Relaxed structures from a DFT study of Al on Ga's site at the threading edge (a-type) dislocation in GaN (P63mc)

They can include metastable forms and reference structures, such as a clean host or a free molecule. Learned potentials proposed many of the starting structures, and made any amorphous part.

The host after the guest has left (340 Ga and 340 N atoms), relaxed in r2SCAN:
680
Lattice="27.1054 0 -0.0001 1.511 27.6512 -0.0001 0 0 10.3674" pbc="T T T"
Ga 19.52 1.548 -0.001
Ga 16.189 1.609 0
Ga 22.858 1.599 0
Ga 12.819 1.77 0
Ga 26.248 1.755 0.001
Ga 2.556 1.941 0.001
Ga 9.425 1.952 0
Ga 4.121 4.739 0.001
Ga 7.866 4.758 0.002
Ga 17.972 9.803 0.001
Ga 21.073 9.768 0
Ga 24.165 9.847 0.001
Ga 14.91 9.942 0.001
Ga 27.194 10.044 0.001
Ga 11.895 10.132 0.001
Ga 19.517 12.537 0
Ga 22.58 12.559 0
Ga 16.495 12.69 0
Ga 25.588 12.763 -0.001
Ga 13.501 12.898 0
Ga 1.443 13.059 -0.001
Ga 10.526 13.126 0.001
Ga 4.451 13.268 -0.001
Ga 7.514 13.288 0
Ga 15.078 15.667 0
Ga 26.98 15.771 0
Ga 12.079 15.865 0.003
Ga 2.895 15.976 0.002
Ga 9.046 16.016 0.003
Ga 5.969 16.057 0.002
Ga 16.73 18.419 0.005
Ga 25.329 18.482 0.006
Ga 13.697 18.608 0.004
Ga 1.273 18.686 0.005
Ga 10.621 18.749 0.005
Ga 4.379 18.798 0.004
Ga 7.506 18.818 0.004
Ga 2.665 21.496 0.001
Ga 9.113 21.547 0.002
Ga 12.327 21.454 0.001
Ga 5.895 21.563 0.002
Ga 21.031 23.694 0.004
Ga 17.522 23.892 0.004
Ga 24.55 23.912 0.005
Ga 14.134 24.084 0.001
Ga 27.957 24.109 0.002
Ga 10.802 24.235 0.001
Ga 4.202 24.251 0.001
Ga 7.506 24.292 0.001
Ga 19.345 26.487 0
Ga 22.719 26.489 0.001
Ga 15.937 26.661 0.003
Ga 26.142 26.666 0.003
Ga 2.447 26.85 0.002
Ga 12.549 26.845 0.002
Ga 5.836 27.002 0
Ga 9.174 27 0
N 17.976 9.809 1.946
N 21.076 9.772 1.944
N 24.17 9.853 1.944
N 14.906 9.952 1.947
N 11.878 10.147 1.946
N 27.209 10.053 1.943
N 3.034 10.379 1.924
N 8.943 10.421 1.925
N 5.987 10.653 1.901
N 19.524 12.549 1.935
N 22.573 12.571 1.935
N 16.503 12.701 1.94
N 25.579 12.774 1.938
N 13.509 12.918 1.945
N 1.433 13.07 1.938
N 10.533 13.138 1.939
N 4.436 13.296 1.93
N 7.526 13.317 1.931
N 21.036 15.268 1.917
N 18.05 15.421 1.925
N 24.015 15.468 1.924
N 15.086 15.688 1.944
N 26.969 15.788 1.941
N 12.088 15.883 1.944
N 2.884 15.994 1.94
N 9.057 16.034 1.942
N 5.969 16.071 1.941
N 19.605 18.076 1.871
N 22.448 18.103 1.875
N 16.707 18.443 1.946
N 25.347 18.503 1.946
N 13.685 18.626 1.946
N 1.282 18.701 1.945
N 4.383 18.805 1.947
N 7.509 18.825 1.948
N 10.621 18.761 1.948
N 18.674 21.134 1.908
N 23.385 21.158 1.907
N 15.476 21.317 1.935
N 26.596 21.36 1.935
N 19.52 1.524 1.965
N 16.193 1.583 1.966
N 22.856 1.569 1.966
N 12.817 1.747 1.965
N 26.25 1.727 1.965
N 2.562 1.917 1.967
N 9.42 1.932 1.968
N 5.995 2.095 1.974
N 17.881 4.273 1.96
N 21.163 4.259 1.96
N 24.47 4.332 1.961
N 14.587 4.369 1.962
N 0.729 4.496 1.964
N 11.242 4.537 1.964
N 4.168 4.712 1.972
N 7.817 4.731 1.973
N 19.523 7.004 1.954
N 22.732 7.026 1.954
N 16.322 7.07 1.955
N 25.954 7.141 1.954
N 13.121 7.212 1.956
N 2.091 7.362 1.952
N 9.892 7.415 1.954
N 5.211 7.8 1.952
N 6.78 7.811 1.952
N 2.691 21.494 1.95
N 9.108 21.545 1.953
N 12.301 21.458 1.951
N 5.903 21.559 1.953
N 21.031 23.623 1.988
N 17.508 23.869 1.971
N 24.563 23.886 1.97
N 14.122 24.071 1.962
N 27.97 24.091 1.962
N 4.206 24.234 1.961
N 10.8 24.221 1.961
N 7.507 24.278 1.961
N 19.35 26.45 1.972
N 22.714 26.451 1.972
N 15.937 26.634 1.967
N 26.143 26.634 1.967
N 2.449 26.822 1.964
N 12.548 26.822 1.965
N 5.833 26.977 1.967
N 9.177 26.978 1.967
Ga 17.849 0.665 2.593
Ga 21.192 0.664 2.593
Ga 14.471 0.825 2.593
Ga 24.586 0.823 2.593
Ga 0.891 1.008 2.595
Ga 11.081 1.01 2.594
Ga 4.309 1.18 2.592
Ga 7.679 1.181 2.592
Ga 16.217 3.433 2.592
Ga 19.519 3.373 2.592
Ga 22.829 3.418 2.592
Ga 12.881 3.589 2.593
Ga 26.185 3.565 2.593
Ga 2.483 3.756 2.597
Ga 9.498 3.774 2.597
Ga 5.995 3.974 2.598
Ga 17.907 6.117 2.592
Ga 21.134 6.101 2.592
Ga 14.685 6.214 2.592
Ga 24.373 6.173 2.592
Ga 0.528 6.332 2.591
Ga 11.449 6.379 2.591
Ga 3.818 6.535 2.592
Ga 8.174 6.558 2.594
Ga 19.518 8.842 2.594
Ga 16.4 8.911 2.595
Ga 22.649 8.863 2.594
Ga 25.757 8.977 2.596
Ga 13.322 9.056 2.595
Ga 1.7 9.187 2.597
Ga 10.291 9.248 2.597
Ga 4.61 9.556 2.59
Ga 7.377 9.573 2.59
Ga 17.976 11.64 2.594
Ga 21.057 11.599 2.593
Ga 24.133 11.683 2.594
Ga 14.943 11.796 2.594
Ga 27.152 11.895 2.592
Ga 11.946 11.999 2.593
Ga 3.006 12.2 2.592
Ga 8.973 12.242 2.593
Ga 5.987 12.409 2.592
Ga 19.507 14.359 2.592
Ga 22.578 14.381 2.592
Ga 16.495 14.533 2.592
Ga 25.583 14.603 2.591
Ga 13.524 14.767 2.593
Ga 1.436 14.902 2.593
Ga 10.529 14.97 2.593
Ga 4.445 15.1 2.595
Ga 7.506 15.121 2.595
Ga 21.035 17.042 2.588
Ga 18.049 17.222 2.596
Ga 24.017 17.268 2.598
Ga 15.128 17.534 2.597
Ga 26.936 17.623 2.597
Ga 12.112 17.721 2.594
Ga 2.862 17.816 2.595
Ga 5.952 17.892 2.594
Ga 9.05 17.857 2.594
Ga 16.928 20.277 2.602
Ga 25.133 20.332 2.601
Ga 1.138 20.526 2.588
Ga 13.836 20.46 2.588
Ga 4.317 20.633 2.59
Ga 10.681 20.592 2.59
Ga 7.503 20.654 2.591
Ga 19.159 22.909 2.611
Ga 22.908 22.93 2.61
Ga 15.743 23.132 2.592
Ga 26.337 23.171 2.593
Ga 2.574 23.321 2.591
Ga 12.42 23.288 2.59
Ga 5.868 23.392 2.591
Ga 9.14 23.379 2.591
Ga 21.031 25.533 2.595
Ga 17.595 25.711 2.591
Ga 24.476 25.725 2.592
Ga 14.197 25.904 2.592
Ga 27.894 25.921 2.592
Ga 4.172 26.072 2.592
Ga 7.505 26.12 2.591
Ga 10.831 26.061 2.591
Ga 19.637 19.749 2.706
Ga 22.421 19.777 2.711
N 17.912 6.121 4.546
N 21.127 6.108 4.545
N 14.709 6.213 4.545
N 24.347 6.178 4.544
N 0.448 6.324 4.541
N 11.533 6.365 4.542
N 3.562 6.494 4.521
N 8.437 6.515 4.522
N 19.515 8.837 4.538
N 16.402 8.901 4.539
N 22.643 8.857 4.538
N 13.338 9.038 4.537
N 25.742 8.965 4.536
N 1.664 9.165 4.532
N 10.332 9.224 4.533
N 4.539 9.54 4.502
N 7.453 9.557 4.503
N 17.967 11.625 4.533
N 21.056 11.588 4.531
N 24.141 11.668 4.532
N 14.931 11.772 4.535
N 27.164 11.872 4.532
N 11.94 11.976 4.536
N 3.005 12.192 4.523
N 8.978 12.235 4.525
N 5.989 12.372 4.512
N 19.498 14.343 4.522
N 22.589 14.365 4.522
N 16.473 14.503 4.528
N 25.608 14.575 4.527
N 13.509 14.743 4.537
N 1.45 14.886 4.531
N 10.518 14.956 4.534
N 4.455 15.081 4.528
N 7.499 15.102 4.529
N 21.037 17.03 4.496
N 18.03 17.191 4.516
N 24.04 17.237 4.517
N 15.118 17.513 4.538
N 26.948 17.607 4.536
N 12.102 17.706 4.54
N 2.871 17.804 4.537
N 9.043 17.846 4.538
N 5.953 17.883 4.537
N 19.645 19.776 4.488
N 22.417 19.806 4.493
N 16.895 20.285 4.543
N 25.171 20.343 4.541
N 1.161 20.528 4.542
N 13.813 20.457 4.544
N 4.324 20.636 4.544
N 10.67 20.591 4.545
N 7.501 20.656 4.545
N 17.847 0.687 4.56
N 21.194 0.688 4.56
N 14.468 0.855 4.557
N 24.587 0.858 4.556
N 0.891 1.041 4.558
N 11.081 1.039 4.558
N 4.314 1.215 4.562
N 7.673 1.214 4.562
N 16.218 3.449 4.553
N 19.518 3.389 4.553
N 22.827 3.438 4.553
N 12.888 3.605 4.553
N 26.177 3.588 4.553
N 2.471 3.773 4.561
N 9.511 3.787 4.561
N 5.995 4.035 4.574
N 19.157 22.936 4.573
N 22.911 22.961 4.573
N 15.74 23.154 4.56
N 26.34 23.198 4.56
N 2.576 23.344 4.554
N 12.417 23.305 4.555
N 5.868 23.408 4.552
N 9.137 23.394 4.552
N 21.031 25.553 4.57
N 17.591 25.748 4.558
N 24.48 25.767 4.558
N 14.194 25.937 4.556
N 27.896 25.959 4.556
N 4.177 26.104 4.557
N 7.505 26.144 4.556
N 10.826 26.089 4.557
Ga 4.884 7.717 5.086
Ga 7.11 7.733 5.088
Ga 19.52 1.546 5.183
Ga 16.189 1.608 5.183
Ga 22.858 1.598 5.183
Ga 12.817 1.773 5.184
Ga 26.249 1.758 5.184
Ga 2.558 1.944 5.184
Ga 9.424 1.955 5.184
Ga 5.995 2.131 5.181
Ga 17.882 4.287 5.182
Ga 21.16 4.275 5.182
Ga 14.593 4.383 5.18
Ga 24.463 4.351 5.18
Ga 0.71 4.511 5.178
Ga 11.262 4.548 5.178
Ga 4.122 4.74 5.185
Ga 7.866 4.759 5.185
Ga 19.521 7.008 5.182
Ga 22.718 7.031 5.182
Ga 16.334 7.071 5.181
Ga 25.909 7.143 5.18
Ga 13.166 7.208 5.179
Ga 1.946 7.352 5.18
Ga 10.042 7.403 5.18
Ga 17.973 9.801 5.185
Ga 21.073 9.767 5.185
Ga 24.165 9.845 5.185
Ga 14.908 9.938 5.185
Ga 27.196 10.04 5.185
Ga 11.895 10.131 5.184
Ga 3.012 10.376 5.179
Ga 8.968 10.417 5.18
Ga 5.989 10.577 5.168
Ga 19.518 12.538 5.185
Ga 22.579 12.56 5.185
Ga 16.488 12.679 5.185
Ga 25.594 12.752 5.184
Ga 13.499 12.895 5.183
Ga 1.444 13.057 5.182
Ga 10.525 13.124 5.184
Ga 4.452 13.267 5.183
Ga 7.514 13.287 5.183
Ga 21.038 15.26 5.179
Ga 18.031 15.395 5.186
Ga 24.038 15.442 5.187
Ga 15.072 15.663 5.182
Ga 26.985 15.767 5.182
Ga 12.075 15.864 5.186
Ga 2.899 15.974 5.186
Ga 9.045 16.015 5.187
Ga 5.97 16.056 5.186
Ga 19.598 18.068 5.192
Ga 22.459 18.095 5.192
Ga 16.706 18.427 5.171
Ga 25.35 18.491 5.171
Ga 13.678 18.611 5.187
Ga 1.29 18.689 5.187
Ga 10.612 18.75 5.188
Ga 4.386 18.799 5.187
Ga 7.506 18.818 5.187
Ga 18.614 21.123 5.182
Ga 23.45 21.154 5.184
Ga 15.441 21.319 5.197
Ga 26.632 21.368 5.197
Ga 2.705 21.503 5.187
Ga 12.286 21.461 5.187
Ga 5.904 21.566 5.186
Ga 9.103 21.55 5.186
Ga 21.033 23.66 5.198
Ga 17.498 23.91 5.189
Ga 24.574 23.932 5.19
Ga 14.117 24.1 5.187
Ga 27.975 24.126 5.187
Ga 10.795 24.241 5.185
Ga 4.209 24.258 5.185
Ga 7.506 24.296 5.185
Ga 19.344 26.48 5.184
Ga 22.72 26.482 5.184
Ga 15.932 26.668 5.186
Ga 26.148 26.674 5.186
Ga 2.452 26.857 5.186
Ga 12.544 26.852 5.186
Ga 5.838 27.005 5.184
Ga 9.172 27.004 5.184
N 19.52 1.525 7.148
N 16.192 1.584 7.149
N 22.856 1.571 7.149
N 12.816 1.749 7.149
N 26.251 1.729 7.149
N 17.881 4.274 7.144
N 21.163 4.26 7.144
N 24.471 4.333 7.145
N 14.587 4.369 7.145
N 0.73 4.497 7.147
N 11.242 4.537 7.148
N 19.523 7.005 7.137
N 22.732 7.026 7.137
N 16.322 7.071 7.138
N 25.954 7.142 7.138
N 13.12 7.211 7.14
N 2.092 7.361 7.136
N 9.892 7.415 7.137
N 5.211 7.799 7.135
N 6.78 7.81 7.136
N 17.976 9.811 7.13
N 21.076 9.774 7.129
N 24.169 9.854 7.128
N 14.905 9.951 7.132
N 11.878 10.146 7.13
N 27.21 10.052 7.127
N 3.034 10.378 7.108
N 8.942 10.421 7.109
N 5.987 10.653 7.085
N 19.524 12.554 7.12
N 22.573 12.576 7.119
N 16.5 12.699 7.126
N 25.583 12.771 7.124
N 13.508 12.916 7.129
N 1.435 13.068 7.121
N 10.532 13.137 7.123
N 4.437 13.295 7.114
N 7.526 13.316 7.115
N 21.036 15.283 7.098
N 18.042 15.42 7.119
N 24.026 15.465 7.119
N 15.08 15.685 7.127
N 26.975 15.784 7.124
N 12.085 15.882 7.128
N 2.887 15.992 7.124
N 9.056 16.033 7.126
N 5.97 16.071 7.125
N 19.57 18.095 7.103
N 22.488 18.114 7.102
N 16.685 18.442 7.118
N 25.37 18.501 7.116
N 13.675 18.626 7.131
N 1.293 18.701 7.129
N 4.387 18.806 7.131
N 7.509 18.825 7.132
N 10.617 18.761 7.132
N 18.546 21.156 7.125
N 23.507 21.18 7.126
N 26.617 21.355 7.149
N 2.699 21.494 7.14
N 9.106 21.546 7.139
N 12.293 21.457 7.14
N 5.905 21.56 7.139
N 14.119 24.074 7.147
N 27.973 24.094 7.147
N 4.207 24.235 7.146
N 10.799 24.222 7.146
N 7.506 24.279 7.146
N 2.449 26.824 7.149
N 12.547 26.824 7.149
N 2.562 1.917 7.151
N 9.419 1.932 7.152
N 5.995 2.096 7.158
N 4.168 4.712 7.156
N 7.817 4.732 7.157
N 15.453 21.312 7.15
N 21.031 23.626 7.168
N 17.495 23.889 7.154
N 24.575 23.906 7.154
N 19.348 26.453 7.155
N 22.715 26.454 7.155
N 15.934 26.64 7.151
N 26.147 26.64 7.151
N 5.833 26.978 7.151
N 9.177 26.978 7.151
Ga 19.908 19.94 7.615
Ga 22.148 19.959 7.613
Ga 21.036 17.08 7.749
Ga 17.85 0.667 7.775
Ga 21.192 0.666 7.775
Ga 14.469 0.828 7.777
Ga 24.587 0.826 7.778
Ga 0.891 1.008 7.779
Ga 11.081 1.011 7.779
Ga 4.309 1.18 7.776
Ga 7.679 1.181 7.776
Ga 16.217 3.434 7.776
Ga 19.519 3.375 7.776
Ga 22.829 3.419 7.776
Ga 12.88 3.59 7.776
Ga 26.185 3.567 7.777
Ga 2.483 3.757 7.781
Ga 9.498 3.775 7.781
Ga 5.995 3.974 7.782
Ga 17.907 6.118 7.776
Ga 21.134 6.102 7.776
Ga 14.685 6.214 7.776
Ga 24.372 6.174 7.776
Ga 0.528 6.333 7.775
Ga 11.448 6.379 7.775
Ga 3.818 6.535 7.776
Ga 8.174 6.558 7.777
Ga 19.518 8.843 7.778
Ga 16.4 8.912 7.779
Ga 22.649 8.864 7.778
Ga 25.757 8.978 7.779
Ga 13.322 9.055 7.78
Ga 1.701 9.187 7.781
Ga 10.291 9.248 7.781
Ga 4.611 9.556 7.774
Ga 7.377 9.573 7.773
Ga 17.977 11.643 7.777
Ga 21.057 11.603 7.776
Ga 24.132 11.686 7.777
Ga 14.942 11.795 7.778
Ga 27.154 11.893 7.777
Ga 11.945 11.998 7.776
Ga 3.007 12.199 7.776
Ga 8.972 12.242 7.776
Ga 5.987 12.408 7.776
Ga 19.51 14.371 7.771
Ga 22.575 14.393 7.771
Ga 16.492 14.533 7.776
Ga 25.587 14.602 7.775
Ga 13.521 14.766 7.775
Ga 1.439 14.9 7.775
Ga 10.527 14.969 7.777
Ga 4.447 15.099 7.778
Ga 7.506 15.12 7.779
Ga 18.045 17.245 7.764
Ga 24.024 17.289 7.764
Ga 15.123 17.534 7.771
Ga 26.942 17.623 7.772
Ga 12.108 17.719 7.777
Ga 2.866 17.815 7.778
Ga 5.954 17.891 7.778
Ga 9.049 17.857 7.778
Ga 16.949 20.264 7.776
Ga 25.114 20.316 7.777
Ga 1.144 20.523 7.78
Ga 13.83 20.457 7.779
Ga 4.319 20.632 7.777
Ga 10.678 20.591 7.777
Ga 7.503 20.653 7.777
Ga 19.143 22.908 7.769
Ga 22.922 22.929 7.77
Ga 15.744 23.129 7.772
Ga 26.336 23.168 7.773
Ga 2.574 23.321 7.774
Ga 12.42 23.288 7.774
Ga 5.868 23.392 7.775
Ga 9.139 23.379 7.775
Ga 21.031 25.533 7.771
Ga 17.592 25.719 7.778
Ga 24.478 25.733 7.778
Ga 14.197 25.905 7.777
Ga 27.894 25.922 7.778
Ga 4.172 26.073 7.776
Ga 7.505 26.121 7.776
Ga 10.831 26.062 7.776
N 17.845 0.691 9.743
N 21.195 0.692 9.743
N 14.47 0.851 9.741
N 24.585 0.853 9.741
N 0.889 1.036 9.742
N 11.083 1.034 9.742
N 4.314 1.212 9.747
N 7.674 1.212 9.747
N 19.519 3.391 9.737
N 22.828 3.438 9.737
N 16.217 3.45 9.737
N 12.888 3.604 9.738
N 26.177 3.586 9.737
N 2.47 3.771 9.745
N 9.511 3.785 9.745
N 17.911 6.122 9.73
N 21.127 6.109 9.729
N 14.709 6.214 9.728
N 24.348 6.179 9.728
N 0.447 6.324 9.725
N 11.533 6.366 9.726
N 3.561 6.494 9.705
N 8.437 6.514 9.706
N 19.515 8.838 9.722
N 16.402 8.902 9.722
N 22.643 8.858 9.721
N 13.34 9.04 9.722
N 25.742 8.966 9.719
N 1.662 9.168 9.716
N 10.332 9.225 9.717
N 4.538 9.541 9.686
N 7.453 9.558 9.686
N 17.966 11.626 9.716
N 21.056 11.589 9.715
N 24.141 11.669 9.715
N 14.936 11.78 9.72
N 27.159 11.88 9.717
N 11.941 11.978 9.72
N 3.003 12.194 9.707
N 8.978 12.236 9.709
N 5.989 12.373 9.696
N 19.499 14.343 9.703
N 22.588 14.364 9.703
N 16.489 14.523 9.715
N 25.593 14.595 9.714
N 13.515 14.747 9.721
N 1.444 14.89 9.715
N 10.521 14.958 9.718
N 4.453 15.083 9.713
N 7.499 15.104 9.713
N 21.039 17.001 9.667
N 18.076 17.243 9.698
N 23.996 17.288 9.699
N 15.144 17.52 9.721
N 26.923 17.614 9.719
N 12.115 17.709 9.724
N 2.859 17.807 9.722
N 9.047 17.848 9.723
N 5.949 17.886 9.722
N 20.246 19.858 9.695
N 21.813 19.871 9.694
N 17.121 20.253 9.736
N 24.946 20.308 9.736
N 13.889 20.453 9.736
N 28.193 20.523 9.735
N 4.301 20.636 9.731
N 10.694 20.591 9.732
N 7.501 20.656 9.731
N 19.204 22.938 9.743
N 22.863 22.959 9.743
N 15.773 23.137 9.741
N 26.307 23.18 9.74
N 2.563 23.337 9.738
N 12.431 23.299 9.738
N 5.865 23.406 9.736
N 9.141 23.391 9.736
N 17.6 25.738 9.746
N 24.47 25.755 9.746
N 14.201 25.925 9.742
N 27.888 25.947 9.742
N 4.173 26.099 9.742
N 7.505 26.141 9.74
N 10.829 26.084 9.742
N 5.995 4.033 9.758
N 21.031 25.572 9.751
Ga 4.884 7.718 10.27
Ga 7.11 7.733 10.271
Ga 19.65 18.097 10.317
Ga 22.411 18.118 10.32
Ga 18.86 21.104 10.343
Ga 23.199 21.128 10.343
Ga 5.995 2.128 10.365
Ga 17.881 4.288 10.365
Ga 21.161 4.276 10.366
Ga 14.592 4.383 10.364
Ga 24.464 4.351 10.364
Ga 0.71 4.51 10.362
Ga 11.263 4.547 10.362
Ga 19.521 7.009 10.366
Ga 22.718 7.031 10.365
Ga 16.333 7.072 10.365
Ga 25.909 7.144 10.363
Ga 13.167 7.209 10.363
Ga 1.945 7.353 10.364
Ga 10.042 7.403 10.364
Ga 3.012 10.377 10.363
Ga 8.968 10.418 10.363
Ga 5.989 10.577 10.352
Ga 21.038 15.248 10.362
Ga 18.052 15.418 10.359
Ga 24.018 15.464 10.359
Ga 15.561 21.295 10.355
Ga 26.513 21.343 10.356
